Relaxed structures from a DFT study of W(cyclo[CCHCHCHCHCH]) adsorbed on Si-terminated tetragonal WSi2(112)

They can include metastable forms and reference structures, such as a clean host or a free molecule. Learned potentials proposed many of the starting structures, and made any amorphous part.

A slab (C6H5Si60W25), relaxed in rev-vdW-DF2 with the first 48 atoms held:
96
Lattice="12.8777 0 0 -3.2607 9.6582 0 0 0 25" pbc="T T F"
Si 3.079 3.092 6
Si 9.518 3.092 6
Si -0.154 6.311 6
Si 6.285 6.311 6
Si 3.051 9.531 6
Si 9.49 9.531 6
Si 5.51 2.3 6.67
Si 11.949 2.3 6.67
Si 2.276 5.519 6.67
Si 8.715 5.519 6.67
Si -0.957 8.739 6.67
Si 5.482 8.739 6.67
W 1.479 1.485 7.322
W 7.918 1.485 7.322
W 4.685 4.705 7.322
W 11.124 4.705 7.322
W 1.451 7.924 7.322
W 7.89 7.924 7.322
Si 3.887 0.671 7.973
Si 10.326 0.671 7.973
Si 0.654 3.89 7.973
Si 7.093 3.89 7.973
Si 3.86 7.109 7.973
Si 10.299 7.109 7.973
Si 3.085 3.098 8.643
Si 9.524 3.098 8.643
Si -0.148 6.317 8.643
Si 6.29 6.317 8.643
Si 3.057 9.537 8.643
Si 9.496 9.537 8.643
W 5.493 2.283 9.294
W 11.932 2.283 9.294
W 2.26 5.503 9.294
W 8.699 5.503 9.294
W -0.973 8.722 9.294
W 5.465 8.722 9.294
Si 1.462 1.468 9.946
Si 7.901 1.468 9.946
Si 4.668 4.688 9.946
Si 11.107 4.688 9.946
Si 1.435 7.907 9.946
Si 7.874 7.907 9.946
Si 3.893 0.676 10.616
Si 10.332 0.676 10.616
Si 0.66 3.896 10.616
Si 7.099 3.896 10.616
Si 3.866 7.115 10.616
Si 10.304 7.115 10.616
W 9.515 3.086 11.244
W 3.086 3.086 11.266
W -0.159 6.302 11.313
W 6.291 6.314 11.289
W 3.043 9.528 11.271
W 9.486 9.547 11.29
Si 5.506 2.294 11.873
Si 11.944 2.297 11.871
Si 2.274 5.501 11.884
Si 8.712 5.508 11.885
Si -0.985 8.737 11.888
Si 5.48 8.733 11.877
Si 11.103 4.682 12.586
Si 7.873 1.456 12.745
Si 1.446 7.913 12.71
Si 1.465 1.473 12.769
Si 4.656 4.682 12.777
Si 7.875 7.908 12.784
W 3.916 0.705 13.184
W 10.341 0.701 13.175
W 0.693 3.921 13.194
W 7.119 3.905 13.181
W 3.882 7.143 13.178
W 10.315 7.104 13.192
Si 9.474 3.071 13.847
Si 3.059 3.095 13.883
Si 6.239 6.313 13.897
Si 3.014 9.522 13.89
Si 9.496 9.501 13.902
Si -0.162 6.271 14.022
Si 11.959 2.335 14.361
Si 5.527 2.404 14.381
Si 2.305 5.626 14.39
Si -0.782 8.689 14.364
Si 5.426 8.917 14.385
Si 8.618 5.605 14.518
W 11.079 4.66 15.134
C 9.297 5.321 16.277
H 10.225 7.308 16.361
H 8.738 3.207 16.521
C 10.35 6.256 16.623
C 9.521 3.953 16.694
C -1.272 5.831 17.116
C 10.786 3.521 17.16
C -1.006 4.445 17.293
H -0.479 6.565 17.276
H 10.946 2.461 17.368
H -0.022 4.103 17.609

A slab (C6H5Si60W25), relaxed in rev-vdW-DF2 with the first 48 atoms held:
96
Lattice="12.8777 0 0 -3.2607 9.6582 0 0 0 25" pbc="T T F"
Si 3.079 3.092 6
Si 9.518 3.092 6
Si -0.154 6.311 6
Si 6.285 6.311 6
Si 3.051 9.531 6
Si 9.49 9.531 6
Si 5.51 2.3 6.67
Si 11.949 2.3 6.67
Si 2.276 5.519 6.67
Si 8.715 5.519 6.67
Si -0.957 8.739 6.67
Si 5.482 8.739 6.67
W 1.479 1.485 7.322
W 7.918 1.485 7.322
W 4.685 4.705 7.322
W 11.124 4.705 7.322
W 1.451 7.924 7.322
W 7.89 7.924 7.322
Si 3.887 0.671 7.973
Si 10.326 0.671 7.973
Si 0.654 3.89 7.973
Si 7.093 3.89 7.973
Si 3.86 7.109 7.973
Si 10.299 7.109 7.973
Si 3.085 3.098 8.643
Si 9.524 3.098 8.643
Si -0.148 6.317 8.643
Si 6.29 6.317 8.643
Si 3.057 9.537 8.643
Si 9.496 9.537 8.643
W 5.493 2.283 9.294
W 11.932 2.283 9.294
W 2.26 5.503 9.294
W 8.699 5.503 9.294
W -0.973 8.722 9.294
W 5.465 8.722 9.294
Si 1.462 1.468 9.946
Si 7.901 1.468 9.946
Si 4.668 4.688 9.946
Si 11.107 4.688 9.946
Si 1.435 7.907 9.946
Si 7.874 7.907 9.946
Si 3.893 0.676 10.616
Si 10.332 0.676 10.616
Si 0.66 3.896 10.616
Si 7.099 3.896 10.616
Si 3.866 7.115 10.616
Si 10.304 7.115 10.616
W 3.066 3.094 11.244
W 9.524 3.084 11.293
W -0.159 6.317 11.295
W 6.28 6.311 11.27
W 3.064 9.525 11.275
W 9.484 9.531 11.277
Si -0.975 8.728 11.845
Si 5.515 2.293 11.906
Si 11.941 2.298 11.898
Si 2.269 5.513 11.878
Si 8.696 5.496 11.888
Si 5.477 8.748 11.882
Si 1.462 1.46 12.597
Si 4.694 4.722 12.711
Si 1.441 7.921 12.73
Si 7.854 7.88 12.737
Si 7.895 1.466 12.835
Si 11.102 4.668 12.78
W 3.894 0.691 13.105
W 10.394 0.691 13.217
W 0.691 3.902 13.206
W 7.092 3.907 13.223
W 3.883 7.144 13.181
W 10.307 7.128 13.178
Si 3.081 3.129 13.781
Si 9.505 3.066 13.914
Si -0.182 6.295 13.91
Si 6.267 6.276 13.902
Si 3.013 9.564 13.907
Si 9.492 9.454 13.954
Si -0.915 8.768 14.303
Si 8.784 5.528 14.389
Si 2.235 5.691 14.378
Si 5.616 8.71 14.377
Si -0.696 2.18 14.463
Si 5.238 2.415 14.619
W 1.808 1.463 15.213
C 3.931 2.011 16.2
H 3.187 4.064 16.318
H 0.985 9.517 16.328
C 2.972 3.015 16.55
C 3.576 0.683 16.585
C 1.708 2.716 17.144
C 2.337 0.364 17.232
H 1 3.527 17.318
C 1.379 1.374 17.495
H -1.136 8.983 17.489
H 0.421 1.129 17.95
